Relaxed structures from a DFT study of an adlayer of NH2 on Rh(111)

They can include metastable forms and reference structures, such as a clean host or a free molecule. Learned potentials proposed many of the starting structures, and made any amorphous part.

A slab (H2NRh64), relaxed in rev-vdW-DF2 with the first 32 atoms held:
67
Lattice="10.7803 0 0 -5.3901 9.336 0 0 0 22.5" pbc="T T F"
Rh 0 1.556 6
Rh 2.695 1.556 6
Rh 5.39 1.556 6
Rh 8.085 1.556 6
Rh -1.347 3.89 6
Rh 1.347 3.89 6
Rh 4.043 3.89 6
Rh 6.738 3.89 6
Rh -2.695 6.224 6
Rh 0 6.224 6
Rh 2.695 6.224 6
Rh 5.39 6.224 6
Rh -4.043 8.558 6
Rh -1.348 8.558 6
Rh 1.348 8.558 6
Rh 4.043 8.558 6
Rh 1.347 0.778 8.2
Rh 4.043 0.778 8.2
Rh 6.738 0.778 8.2
Rh 9.433 0.778 8.2
Rh 0 3.112 8.2
Rh 2.695 3.112 8.2
Rh 5.39 3.112 8.2
Rh 8.085 3.112 8.2
Rh -1.347 5.446 8.2
Rh 1.347 5.446 8.2
Rh 4.043 5.446 8.2
Rh 6.738 5.446 8.2
Rh -2.695 7.78 8.2
Rh 0 7.78 8.2
Rh 2.695 7.78 8.2
Rh 5.39 7.78 8.2
Rh -0.003 0.01 10.374
Rh 2.689 0.01 10.37
Rh 5.381 0.003 10.367
Rh 8.084 0.002 10.367
Rh -1.337 2.328 10.392
Rh 1.342 2.332 10.369
Rh 4.022 2.326 10.391
Rh 6.733 2.33 10.375
Rh -0.005 4.669 10.358
Rh 2.692 4.668 10.361
Rh 5.385 4.66 10.362
Rh 8.082 4.659 10.362
Rh -1.355 7.006 10.366
Rh 1.342 7.007 10.364
Rh 4.038 7.006 10.364
Rh 6.732 7.005 10.355
Rh 5.369 1.556 12.537
Rh 8.091 1.553 12.537
Rh -1.362 3.906 12.532
Rh 4.041 3.901 12.529
Rh 6.731 3.888 12.534
Rh 1.336 3.96 12.508
Rh -2.704 6.217 12.527
Rh -0.012 6.238 12.527
Rh 2.694 6.237 12.531
Rh 5.382 6.216 12.527
Rh -4.047 8.5 12.498
Rh -1.348 8.551 12.537
Rh 1.339 8.566 12.533
Rh 4.027 8.552 12.534
Rh 0.003 1.571 12.642
Rh 2.677 1.571 12.639
N 1.339 1.523 14.209
H 1.337 0.684 14.796
H 1.342 2.353 14.811

A slab (H8N4Rh64), relaxed in rev-vdW-DF2 with the first 32 atoms held:
76
Lattice="10.7803 0 0 -5.3901 9.336 0 0 0 22.5" pbc="T T F"
Rh 0 1.556 6
Rh 2.695 1.556 6
Rh 5.39 1.556 6
Rh 8.085 1.556 6
Rh -1.347 3.89 6
Rh 1.347 3.89 6
Rh 4.043 3.89 6
Rh 6.738 3.89 6
Rh -2.695 6.224 6
Rh 0 6.224 6
Rh 2.695 6.224 6
Rh 5.39 6.224 6
Rh -4.043 8.558 6
Rh -1.348 8.558 6
Rh 1.348 8.558 6
Rh 4.043 8.558 6
Rh 1.347 0.778 8.2
Rh 4.043 0.778 8.2
Rh 6.738 0.778 8.2
Rh 9.433 0.778 8.2
Rh 0 3.112 8.2
Rh 2.695 3.112 8.2
Rh 5.39 3.112 8.2
Rh 8.085 3.112 8.2
Rh -1.347 5.446 8.2
Rh 1.347 5.446 8.2
Rh 4.043 5.446 8.2
Rh 6.738 5.446 8.2
Rh -2.695 7.78 8.2
Rh 0 7.78 8.2
Rh 2.695 7.78 8.2
Rh 5.39 7.78 8.2
Rh -0.001 0.01 10.382
Rh 2.688 0.013 10.365
Rh 5.377 0.008 10.365
Rh 8.085 0.002 10.365
Rh -1.336 2.344 10.4
Rh 1.353 2.342 10.367
Rh 4.039 2.332 10.446
Rh 6.728 2.325 10.365
Rh -2.695 4.666 10.359
Rh -0.001 4.668 10.356
Rh 2.706 4.665 10.37
Rh 5.388 4.662 10.359
Rh -1.365 7.004 10.361
Rh 1.346 7.025 10.362
Rh 4.055 7.006 10.366
Rh 6.733 6.987 10.402
Rh 8.141 1.567 12.495
Rh 6.738 3.836 12.489
Rh 1.344 3.963 12.515
Rh 0.025 6.261 12.481
Rh 2.642 6.29 12.493
Rh -4.056 8.488 12.502
Rh -1.409 8.536 12.511
Rh 4.04 8.567 12.545
Rh 5.372 1.526 12.636
Rh 0.008 1.587 12.629
Rh 2.659 1.582 12.635
Rh -1.356 3.912 12.634
Rh 4.058 3.904 12.617
Rh -2.701 6.198 12.639
Rh 5.367 6.204 12.632
Rh 1.325 8.576 12.637
N 6.082 0.399 14.221
N 1.323 1.522 14.219
N -1.977 5.085 14.22
N 4.633 5.096 14.215
H 1.301 0.678 14.799
H 6.822 0.8 14.806
H 1.322 2.352 14.82
H -2.673 4.649 14.832
H 5.333 4.675 14.833
H -1.244 5.518 14.791
H 3.898 5.531 14.781
H -0.025 9.309 14.816

A slab (H8N4Rh64), relaxed in rev-vdW-DF2 with the first 32 atoms held:
76
Lattice="10.7803 0 0 -5.3901 9.336 0 0 0 22.5" pbc="T T F"
Rh 0 1.556 6
Rh 2.695 1.556 6
Rh 5.39 1.556 6
Rh 8.085 1.556 6
Rh -1.347 3.89 6
Rh 1.347 3.89 6
Rh 4.043 3.89 6
Rh 6.738 3.89 6
Rh -2.695 6.224 6
Rh 0 6.224 6
Rh 2.695 6.224 6
Rh 5.39 6.224 6
Rh -4.043 8.558 6
Rh -1.348 8.558 6
Rh 1.348 8.558 6
Rh 4.043 8.558 6
Rh 1.347 0.778 8.2
Rh 4.043 0.778 8.2
Rh 6.738 0.778 8.2
Rh 9.433 0.778 8.2
Rh 0 3.112 8.2
Rh 2.695 3.112 8.2
Rh 5.39 3.112 8.2
Rh 8.085 3.112 8.2
Rh -1.347 5.446 8.2
Rh 1.347 5.446 8.2
Rh 4.043 5.446 8.2
Rh 6.738 5.446 8.2
Rh -2.695 7.78 8.2
Rh 0 7.78 8.2
Rh 2.695 7.78 8.2
Rh 5.39 7.78 8.2
Rh -0.002 0.002 10.365
Rh 1.334 2.325 10.39
Rh 4.04 2.336 10.365
Rh 6.75 2.325 10.373
Rh 9.432 2.324 10.362
Rh 0.013 4.659 10.373
Rh 2.694 4.658 10.362
Rh 5.376 4.659 10.391
Rh 8.083 4.67 10.364
Rh -1.361 6.993 10.391
Rh 1.345 7.003 10.364
Rh 4.055 6.993 10.373
Rh 6.737 6.992 10.362
Rh -2.683 9.327 10.373
Rh -0.001 9.326 10.362
Rh 2.681 9.327 10.39
Rh 2.678 1.517 12.497
Rh 5.399 1.598 12.508
Rh -1.34 3.932 12.508
Rh 6.722 3.851 12.497
Rh -0.016 6.186 12.497
Rh 2.702 6.266 12.508
Rh 4.026 8.519 12.497
Rh -4.035 8.6 12.508
Rh -0.027 1.56 12.635
Rh 8.093 1.575 12.626
Rh 1.355 3.909 12.625
Rh 4.014 3.894 12.634
Rh -2.723 6.228 12.634
Rh 5.398 6.244 12.626
Rh -1.339 8.577 12.625
Rh 1.319 8.562 12.634
N 9.416 1.529 14.21
N 2.678 3.864 14.21
N 6.721 6.197 14.21
N -0.017 8.532 14.211
H 5.384 0.029 14.806
H 9.395 0.687 14.793
H -1.353 2.363 14.806
H 2.657 3.022 14.793
H 2.689 4.697 14.805
H 6.699 5.354 14.792
H -4.048 7.03 14.806
H -0.039 7.689 14.792

A slab (H8N4Rh64), relaxed in rev-vdW-DF2 with the first 32 atoms held:
76
Lattice="10.7803 0 0 -5.3901 9.336 0 0 0 22.5" pbc="T T F"
Rh 0 1.556 6
Rh 2.695 1.556 6
Rh 5.39 1.556 6
Rh 8.085 1.556 6
Rh -1.347 3.89 6
Rh 1.347 3.89 6
Rh 4.043 3.89 6
Rh 6.738 3.89 6
Rh -2.695 6.224 6
Rh 0 6.224 6
Rh 2.695 6.224 6
Rh 5.39 6.224 6
Rh -4.043 8.558 6
Rh -1.348 8.558 6
Rh 1.348 8.558 6
Rh 4.043 8.558 6
Rh 1.347 0.778 8.2
Rh 4.043 0.778 8.2
Rh 6.738 0.778 8.2
Rh 9.433 0.778 8.2
Rh 0 3.112 8.2
Rh 2.695 3.112 8.2
Rh 5.39 3.112 8.2
Rh 8.085 3.112 8.2
Rh -1.347 5.446 8.2
Rh 1.347 5.446 8.2
Rh 4.043 5.446 8.2
Rh 6.738 5.446 8.2
Rh -2.695 7.78 8.2
Rh 0 7.78 8.2
Rh 2.695 7.78 8.2
Rh 5.39 7.78 8.2
Rh 4.044 2.342 10.347
Rh 4.035 7.004 10.349
Rh 5.376 0 10.398
Rh 8.083 0.017 10.401
Rh 1.335 2.35 10.356
Rh 6.743 2.32 10.37
Rh 9.418 2.316 10.394
Rh -0.008 4.661 10.42
Rh 2.675 4.676 10.359
Rh 5.371 4.659 10.372
Rh 8.084 4.655 10.365
Rh -4.042 6.999 10.361
Rh -1.351 7.001 10.366
Rh 1.331 7.022 10.384
Rh -5.376 9.333 10.374
Rh -2.697 9.333 10.351
Rh 0.046 1.523 12.513
Rh 2.686 1.57 12.461
Rh 5.33 1.595 12.507
Rh 6.654 3.913 12.508
Rh -2.702 6.169 12.495
Rh -0.011 6.232 12.536
Rh 5.381 6.224 12.52
Rh 2.691 6.29 12.5
Rh 4.119 8.525 12.516
Rh -1.343 3.865 12.589
Rh 1.355 3.919 12.637
Rh 4.012 3.925 12.634
Rh -4.028 8.551 12.632
Rh -1.375 8.561 12.631
Rh 1.338 8.569 12.591
Rh 8.095 1.547 12.86
N 2.687 3.917 14.218
N -2.703 8.489 14.212
N 7.288 0.24 14.264
N 8.801 2.907 14.268
H 6.541 0.631 14.848
H 2.701 3.083 14.813
H 8.08 3.363 14.836
H 2.692 4.757 14.805
H -2.709 7.643 14.79
H -2.714 9.317 14.815
H -1.245 2.531 14.878
H 2.596 9.115 14.856

A slab (H8N4Rh64), relaxed in rev-vdW-DF2 with the first 32 atoms held:
76
Lattice="10.7803 0 0 -5.3901 9.336 0 0 0 22.5" pbc="T T F"
Rh 0 1.556 6
Rh 2.695 1.556 6
Rh 5.39 1.556 6
Rh 8.085 1.556 6
Rh -1.347 3.89 6
Rh 1.347 3.89 6
Rh 4.043 3.89 6
Rh 6.738 3.89 6
Rh -2.695 6.224 6
Rh 0 6.224 6
Rh 2.695 6.224 6
Rh 5.39 6.224 6
Rh -4.043 8.558 6
Rh -1.348 8.558 6
Rh 1.348 8.558 6
Rh 4.043 8.558 6
Rh 1.347 0.778 8.2
Rh 4.043 0.778 8.2
Rh 6.738 0.778 8.2
Rh 9.433 0.778 8.2
Rh 0 3.112 8.2
Rh 2.695 3.112 8.2
Rh 5.39 3.112 8.2
Rh 8.085 3.112 8.2
Rh -1.347 5.446 8.2
Rh 1.347 5.446 8.2
Rh 4.043 5.446 8.2
Rh 6.738 5.446 8.2
Rh -2.695 7.78 8.2
Rh 0 7.78 8.2
Rh 2.695 7.78 8.2
Rh 5.39 7.78 8.2
Rh 2.691 0.001 10.344
Rh -0.003 0.018 10.379
Rh 8.078 -0.001 10.364
Rh 1.336 2.342 10.358
Rh 4.043 2.349 10.351
Rh 6.74 2.34 10.373
Rh 9.416 2.329 10.384
Rh -0.005 4.668 10.39
Rh 2.679 4.661 10.419
Rh 5.381 4.667 10.363
Rh 8.071 4.662 10.381
Rh -4.034 6.995 10.375
Rh -1.348 6.993 10.361
Rh 1.332 6.997 10.416
Rh 4.03 6.997 10.364
Rh 0.008 9.332 10.35
Rh 2.728 1.531 12.493
Rh 5.35 1.542 12.459
Rh -1.434 3.851 12.476
Rh 2.661 6.215 12.538
Rh 5.392 6.281 12.502
Rh 4.096 8.544 12.505
Rh -4.035 8.571 12.525
Rh -1.365 8.607 12.496
Rh 8.079 1.525 12.642
Rh 0.023 1.558 12.623
Rh 1.354 3.859 12.629
Rh 4.047 3.919 12.639
Rh 6.698 3.913 12.64
Rh -2.69 6.25 12.622
Rh -0.026 6.254 12.64
Rh 1.375 8.562 12.62
N 7.397 0.38 14.217
N 0.648 2.725 14.211
N 5.375 3.907 14.222
N -1.372 6.222 14.212
H 6.66 0.769 14.812
H 1.373 2.306 14.802
H -0.09 3.114 14.806
H 5.35 3.076 14.82
H 5.378 4.749 14.806
H -1.41 5.392 14.809
H -1.373 7.063 14.798
H 2.734 9.295 14.805

A slab (H12N6Rh64), relaxed in rev-vdW-DF2 with the first 32 atoms held:
82
Lattice="10.7803 0 0 -5.3901 9.336 0 0 0 22.5" pbc="T T F"
Rh 0 1.556 6
Rh 2.695 1.556 6
Rh 5.39 1.556 6
Rh 8.085 1.556 6
Rh -1.347 3.89 6
Rh 1.347 3.89 6
Rh 4.043 3.89 6
Rh 6.738 3.89 6
Rh -2.695 6.224 6
Rh 0 6.224 6
Rh 2.695 6.224 6
Rh 5.39 6.224 6
Rh -4.043 8.558 6
Rh -1.348 8.558 6
Rh 1.348 8.558 6
Rh 4.043 8.558 6
Rh 1.347 0.778 8.2
Rh 4.043 0.778 8.2
Rh 6.738 0.778 8.2
Rh 9.433 0.778 8.2
Rh 0 3.112 8.2
Rh 2.695 3.112 8.2
Rh 5.39 3.112 8.2
Rh 8.085 3.112 8.2
Rh -1.347 5.446 8.2
Rh 1.347 5.446 8.2
Rh 4.043 5.446 8.2
Rh 6.738 5.446 8.2
Rh -2.695 7.78 8.2
Rh 0 7.78 8.2
Rh 2.695 7.78 8.2
Rh 5.39 7.78 8.2
Rh -2.695 9.329 10.344
Rh -0.002 0.009 10.365
Rh 8.079 0 10.354
Rh 1.351 2.327 10.373
Rh 4.035 2.344 10.355
Rh 6.738 2.342 10.355
Rh 9.42 2.329 10.373
Rh -0.002 4.668 10.39
Rh 2.675 4.659 10.426
Rh 5.376 4.664 10.358
Rh 8.078 4.66 10.372
Rh -4.031 6.985 10.376
Rh -1.333 7.005 10.418
Rh 1.323 7 10.427
Rh 4.012 6.983 10.38
Rh 0 9.331 10.352
Rh 5.393 1.575 12.418
Rh -1.43 3.851 12.472
Rh 5.374 6.271 12.497
Rh -4.087 8.539 12.495
Rh 4.09 8.553 12.491
Rh 2.724 1.514 12.572
Rh 8.09 1.543 12.634
Rh 0.009 1.551 12.62
Rh 1.353 3.794 12.582
Rh 4.061 3.913 12.639
Rh 6.703 3.923 12.643
Rh -2.688 6.239 12.585
Rh 2.666 6.234 12.603
Rh -1.382 8.616 12.586
Rh 1.381 8.629 12.574
Rh -0.015 6.255 12.881
N 3.348 0.406 14.222
N 7.422 0.4 14.225
N 0.601 2.731 14.222
N 5.383 3.923 14.233
N -1.565 6.178 14.285
N 1.523 6.199 14.292
H 8.177 0.002 14.794
H 4.051 0.829 14.836
H 6.723 0.832 14.837
H 1.3 2.301 14.833
H -0.162 3.125 14.783
H 5.396 3.102 14.845
H 5.382 4.775 14.803
H -2.789 9.322 14.789
H -1.644 5.328 14.851
H 1.564 5.347 14.86
H -1.589 7.004 14.891
H 1.557 7.029 14.89

A slab (H12N6Rh64), relaxed in rev-vdW-DF2 with the first 32 atoms held:
82
Lattice="10.7803 0 0 -5.3901 9.336 0 0 0 22.5" pbc="T T F"
Rh 0 1.556 6
Rh 2.695 1.556 6
Rh 5.39 1.556 6
Rh 8.085 1.556 6
Rh -1.347 3.89 6
Rh 1.347 3.89 6
Rh 4.043 3.89 6
Rh 6.738 3.89 6
Rh -2.695 6.224 6
Rh 0 6.224 6
Rh 2.695 6.224 6
Rh 5.39 6.224 6
Rh -4.043 8.558 6
Rh -1.348 8.558 6
Rh 1.348 8.558 6
Rh 4.043 8.558 6
Rh 1.347 0.778 8.2
Rh 4.043 0.778 8.2
Rh 6.738 0.778 8.2
Rh 9.433 0.778 8.2
Rh 0 3.112 8.2
Rh 2.695 3.112 8.2
Rh 5.39 3.112 8.2
Rh 8.085 3.112 8.2
Rh -1.347 5.446 8.2
Rh 1.347 5.446 8.2
Rh 4.043 5.446 8.2
Rh 6.738 5.446 8.2
Rh -2.695 7.78 8.2
Rh 0 7.78 8.2
Rh 2.695 7.78 8.2
Rh 5.39 7.78 8.2
Rh 2.692 0.008 10.341
Rh -0.005 0.015 10.372
Rh 1.35 2.329 10.385
Rh 4.042 2.34 10.354
Rh 6.742 2.341 10.355
Rh 9.42 2.327 10.381
Rh -2.689 4.657 10.431
Rh -0.007 4.668 10.388
Rh 2.705 4.662 10.37
Rh 5.401 4.683 10.389
Rh -4.018 6.989 10.388
Rh -1.346 7.012 10.394
Rh 1.328 7.007 10.405
Rh 4.043 6.999 10.351
Rh 0.004 9.333 10.35
Rh 2.701 9.32 10.378
Rh 5.383 1.567 12.416
Rh 1.417 3.889 12.504
Rh 2.625 6.201 12.508
Rh -4.051 8.588 12.461
Rh 8.042 1.492 12.586
Rh -0.015 1.561 12.626
Rh 2.688 1.558 12.634
Rh -1.369 3.796 12.583
Rh 4.05 3.922 12.635
Rh 6.693 3.921 12.642
Rh -2.656 6.231 12.624
Rh -0.021 6.253 12.638
Rh 5.383 6.275 12.585
Rh 4.075 8.509 12.573
Rh -1.385 8.626 12.586
Rh 1.364 8.553 12.623
N 3.368 0.414 14.224
N 7.367 0.398 14.224
N -0.607 2.747 14.223
N 5.366 3.865 14.234
N -1.342 6.187 14.232
N 4.7 7.384 14.214
H 2.62 0.012 14.799
H 4.071 0.84 14.835
H 6.638 0.807 14.814
H -1.303 2.318 14.839
H 5.346 3.026 14.82
H 0.148 3.166 14.776
H 5.379 4.698 14.829
H -1.353 5.342 14.808
H 3.963 6.947 14.779
H -1.328 7.023 14.822
H 5.41 7.804 14.82
H 2.698 9.306 14.813

A slab (H12N6Rh64), relaxed in rev-vdW-DF2 with the first 32 atoms held:
82
Lattice="10.7803 0 0 -5.3901 9.336 0 0 0 22.5" pbc="T T F"
Rh 0 1.556 6
Rh 2.695 1.556 6
Rh 5.39 1.556 6
Rh 8.085 1.556 6
Rh -1.347 3.89 6
Rh 1.347 3.89 6
Rh 4.043 3.89 6
Rh 6.738 3.89 6
Rh -2.695 6.224 6
Rh 0 6.224 6
Rh 2.695 6.224 6
Rh 5.39 6.224 6
Rh -4.043 8.558 6
Rh -1.348 8.558 6
Rh 1.348 8.558 6
Rh 4.043 8.558 6
Rh 1.347 0.778 8.2
Rh 4.043 0.778 8.2
Rh 6.738 0.778 8.2
Rh 9.433 0.778 8.2
Rh 0 3.112 8.2
Rh 2.695 3.112 8.2
Rh 5.39 3.112 8.2
Rh 8.085 3.112 8.2
Rh -1.347 5.446 8.2
Rh 1.347 5.446 8.2
Rh 4.043 5.446 8.2
Rh 6.738 5.446 8.2
Rh -2.695 7.78 8.2
Rh 0 7.78 8.2
Rh 2.695 7.78 8.2
Rh 5.39 7.78 8.2
Rh -4.036 6.999 10.348
Rh 4.037 7.004 10.335
Rh 0 0.009 10.352
Rh 2.699 0.006 10.358
Rh 1.337 2.349 10.389
Rh 4.029 2.329 10.375
Rh 6.733 2.333 10.39
Rh 9.421 2.319 10.414
Rh -0.018 4.661 10.36
Rh 2.703 4.657 10.378
Rh 5.388 4.678 10.392
Rh 8.063 4.668 10.411
Rh -1.342 6.992 10.388
Rh 1.339 7.018 10.382
Rh -0.013 9.33 10.378
Rh 2.697 9.334 10.387
Rh -4.032 8.568 12.416
Rh 5.304 1.513 12.471
Rh -1.438 3.85 12.517
Rh 2.699 6.232 12.459
Rh 8.095 1.515 12.639
Rh 0.014 1.583 12.635
Rh 2.658 1.588 12.643
Rh 1.328 3.941 12.578
Rh 4.064 3.904 12.621
Rh 6.705 3.921 12.643
Rh -2.667 6.23 12.625
Rh 0.04 6.194 12.579
Rh 5.368 6.279 12.582
Rh -1.347 8.522 12.641
Rh 4.079 8.527 12.577
Rh 1.366 8.573 12.624
N 7.348 0.411 14.228
N 1.338 1.536 14.234
N 5.371 3.836 14.228
N 0.65 5.05 14.211
N -2.058 7.402 14.23
N 4.726 7.41 14.218
H 8.074 0.016 14.832
H 1.348 0.699 14.822
H 6.601 0.812 14.803
H 1.355 2.372 14.826
H 5.335 2.993 14.806
H -0.094 4.619 14.773
H 5.396 4.667 14.826
H 1.361 5.462 14.822
H -1.33 6.998 14.825
H 3.988 6.984 14.789
H -2.783 7.825 14.816
H 5.435 7.824 14.831

A slab (H12N6Rh64), relaxed in rev-vdW-DF2 with the first 32 atoms held:
82
Lattice="10.7803 0 0 -5.3901 9.336 0 0 0 22.5" pbc="T T F"
Rh 0 1.556 6
Rh 2.695 1.556 6
Rh 5.39 1.556 6
Rh 8.085 1.556 6
Rh -1.347 3.89 6
Rh 1.347 3.89 6
Rh 4.043 3.89 6
Rh 6.738 3.89 6
Rh -2.695 6.224 6
Rh 0 6.224 6
Rh 2.695 6.224 6
Rh 5.39 6.224 6
Rh -4.043 8.558 6
Rh -1.348 8.558 6
Rh 1.348 8.558 6
Rh 4.043 8.558 6
Rh 1.347 0.778 8.2
Rh 4.043 0.778 8.2
Rh 6.738 0.778 8.2
Rh 9.433 0.778 8.2
Rh 0 3.112 8.2
Rh 2.695 3.112 8.2
Rh 5.39 3.112 8.2
Rh 8.085 3.112 8.2
Rh -1.347 5.446 8.2
Rh 1.347 5.446 8.2
Rh 4.043 5.446 8.2
Rh 6.738 5.446 8.2
Rh -2.695 7.78 8.2
Rh 0 7.78 8.2
Rh 2.695 7.78 8.2
Rh 5.39 7.78 8.2
Rh 0.003 4.667 10.344
Rh 8.08 4.662 10.344
Rh -0.004 0.006 10.384
Rh 2.665 0.004 10.393
Rh 5.372 0.009 10.357
Rh 8.086 0.004 10.354
Rh -1.334 2.343 10.4
Rh 1.333 2.33 10.396
Rh 4.036 2.325 10.439
Rh 6.736 2.317 10.392
Rh 2.705 4.662 10.364
Rh 5.391 4.672 10.383
Rh -1.367 7.009 10.35
Rh 1.345 7.027 10.356
Rh 4.055 7.003 10.356
Rh 6.728 6.982 10.401
Rh 8.143 1.592 12.545
Rh 6.738 3.857 12.49
Rh 1.342 3.967 12.508
Rh 0.04 6.26 12.473
Rh 2.638 6.281 12.501
Rh -1.385 8.534 12.498
Rh 3.99 8.531 12.478
Rh 5.379 1.527 12.626
Rh 2.661 1.572 12.594
Rh 4.046 3.897 12.575
Rh -1.351 3.962 12.579
Rh -2.645 6.182 12.587
Rh -4.044 8.476 12.559
Rh 1.312 8.578 12.631
Rh -0.003 1.591 12.881
Rh 5.383 6.204 12.879
N 6.031 0.377 14.229
N -1.968 5.091 14.23
N 9.231 1.533 14.287
N 1.53 1.595 14.291
N 4.538 4.911 14.276
N 6.123 7.554 14.288
H 6.746 0.801 14.825
H -2.692 4.672 14.825
H 3.784 5.323 14.836
H -1.233 5.509 14.809
H -0.091 9.285 14.803
H 9.176 0.679 14.852
H 1.555 0.764 14.888
H 1.581 2.444 14.862
H 9.245 2.357 14.895
H 5.213 4.444 14.891
H -3.932 7.145 14.886
H 5.396 7.992 14.864

A slab (H16N8Rh64), relaxed in rev-vdW-DF2 with the first 32 atoms held:
88
Lattice="10.7803 0 0 -5.3901 9.336 0 0 0 22.5" pbc="T T F"
Rh 0 1.556 6
Rh 2.695 1.556 6
Rh 5.39 1.556 6
Rh 8.085 1.556 6
Rh -1.347 3.89 6
Rh 1.347 3.89 6
Rh 4.043 3.89 6
Rh 6.738 3.89 6
Rh -2.695 6.224 6
Rh 0 6.224 6
Rh 2.695 6.224 6
Rh 5.39 6.224 6
Rh -4.043 8.558 6
Rh -1.348 8.558 6
Rh 1.348 8.558 6
Rh 4.043 8.558 6
Rh 1.347 0.778 8.2
Rh 4.043 0.778 8.2
Rh 6.738 0.778 8.2
Rh 9.433 0.778 8.2
Rh 0 3.112 8.2
Rh 2.695 3.112 8.2
Rh 5.39 3.112 8.2
Rh 8.085 3.112 8.2
Rh -1.347 5.446 8.2
Rh 1.347 5.446 8.2
Rh 4.043 5.446 8.2
Rh 6.738 5.446 8.2
Rh -2.695 7.78 8.2
Rh 0 7.78 8.2
Rh 2.695 7.78 8.2
Rh 5.39 7.78 8.2
Rh 0.007 0.005 10.348
Rh 2.675 4.673 10.325
Rh 2.703 0.013 10.362
Rh 5.383 0.006 10.396
Rh 8.092 0.02 10.415
Rh 1.356 2.35 10.405
Rh 4.024 2.331 10.368
Rh 6.727 2.335 10.443
Rh 9.423 2.315 10.405
Rh -0.028 4.656 10.373
Rh 5.383 4.685 10.367
Rh 8.073 4.672 10.385
Rh -1.339 6.998 10.366
Rh 1.342 7.036 10.372
Rh 4.048 7.002 10.358
Rh 6.734 6.995 10.358
Rh 2.696 6.222 12.449
Rh -4.028 8.555 12.432
Rh 0.062 1.535 12.546
Rh 5.296 1.589 12.547
Rh -1.407 3.84 12.545
Rh 3.974 3.935 12.48
Rh 6.655 3.952 12.54
Rh 4.098 8.511 12.546
Rh 1.319 3.959 12.586
Rh 0.043 6.192 12.563
Rh -2.637 6.258 12.58
Rh -1.337 8.48 12.581
Rh 1.373 8.571 12.586
Rh 8.096 1.535 12.85
Rh 2.676 1.598 12.879
Rh 5.368 6.223 12.886
N 0.678 5.104 14.23
N -2.028 7.394 14.233
N 7.292 0.237 14.284
N 1.145 1.551 14.301
N 4.208 1.552 14.299
N 8.816 2.894 14.284
N 6.153 4.907 14.299
N 4.608 7.559 14.299
H -0.067 4.699 14.806
H 1.393 5.542 14.818
H -1.299 6.99 14.829
H -2.761 7.823 14.808
H 1.16 0.721 14.902
H 4.201 0.697 14.868
H 6.558 0.657 14.862
H 1.161 2.399 14.88
H 4.197 2.379 14.905
H -1.243 2.461 14.868
H 8.074 3.293 14.865
H 5.424 4.51 14.902
H 6.89 5.336 14.871
H 3.867 7.13 14.867
H 5.324 7.954 14.917
H 2.628 9.158 14.874

A slab (H16N8Rh64), relaxed in rev-vdW-DF2 with the first 32 atoms held:
88
Lattice="10.7803 0 0 -5.3901 9.336 0 0 0 22.5" pbc="T T F"
Rh 0 1.556 6
Rh 2.695 1.556 6
Rh 5.39 1.556 6
Rh 8.085 1.556 6
Rh -1.347 3.89 6
Rh 1.347 3.89 6
Rh 4.043 3.89 6
Rh 6.738 3.89 6
Rh -2.695 6.224 6
Rh 0 6.224 6
Rh 2.695 6.224 6
Rh 5.39 6.224 6
Rh -4.043 8.558 6
Rh -1.348 8.558 6
Rh 1.348 8.558 6
Rh 4.043 8.558 6
Rh 1.347 0.778 8.2
Rh 4.043 0.778 8.2
Rh 6.738 0.778 8.2
Rh 9.433 0.778 8.2
Rh 0 3.112 8.2
Rh 2.695 3.112 8.2
Rh 5.39 3.112 8.2
Rh 8.085 3.112 8.2
Rh -1.347 5.446 8.2
Rh 1.347 5.446 8.2
Rh 4.043 5.446 8.2
Rh 6.738 5.446 8.2
Rh -2.695 7.78 8.2
Rh 0 7.78 8.2
Rh 2.695 7.78 8.2
Rh 5.39 7.78 8.2
Rh 8.086 0.011 10.366
Rh -1.325 2.326 10.394
Rh 1.365 2.318 10.394
Rh 4.043 2.345 10.366
Rh 6.728 2.328 10.366
Rh -2.677 4.652 10.393
Rh 0.001 4.679 10.366
Rh 2.686 4.662 10.366
Rh 5.413 4.66 10.394
Rh -4.042 7.013 10.366
Rh -1.357 6.996 10.366
Rh 1.37 6.995 10.393
Rh 4.06 6.987 10.393
Rh -2.673 9.328 10.394
Rh 0.017 9.321 10.394
Rh 5.381 9.33 10.366
Rh 0.014 1.489 12.567
Rh 2.76 1.578 12.567
Rh 5.323 1.564 12.575
Rh 8.045 1.609 12.575
Rh 6.751 3.823 12.567
Rh -1.283 3.911 12.567
Rh 1.281 3.899 12.574
Rh 4.002 3.943 12.575
Rh -2.761 6.233 12.574
Rh 2.71 6.157 12.568
Rh 5.455 6.245 12.567
Rh -0.041 6.277 12.574
Rh -1.333 8.491 12.567
Rh -4.083 8.611 12.574
Rh 1.412 8.58 12.567
Rh 3.976 8.566 12.575
N 0.694 0.4 14.228
N 4.041 1.534 14.228
N 7.43 2.735 14.228
N -0.001 3.868 14.228
N 3.387 5.068 14.228
N 6.737 6.202 14.228
N -0.655 7.402 14.228
N 2.693 8.536 14.228
H 8.076 0.04 14.815
H 4.053 0.685 14.803
H 1.435 0.814 14.803
H 6.7 2.32 14.816
H 4.036 2.373 14.816
H 0.011 3.02 14.803
H 8.171 3.148 14.803
H -0.007 4.708 14.815
H 2.657 4.653 14.814
H 6.748 5.354 14.803
H 4.127 5.481 14.804
H -4.05 7.042 14.815
H -1.386 6.988 14.815
H 2.704 7.688 14.803
H 0.085 7.816 14.804
H 5.354 9.322 14.816
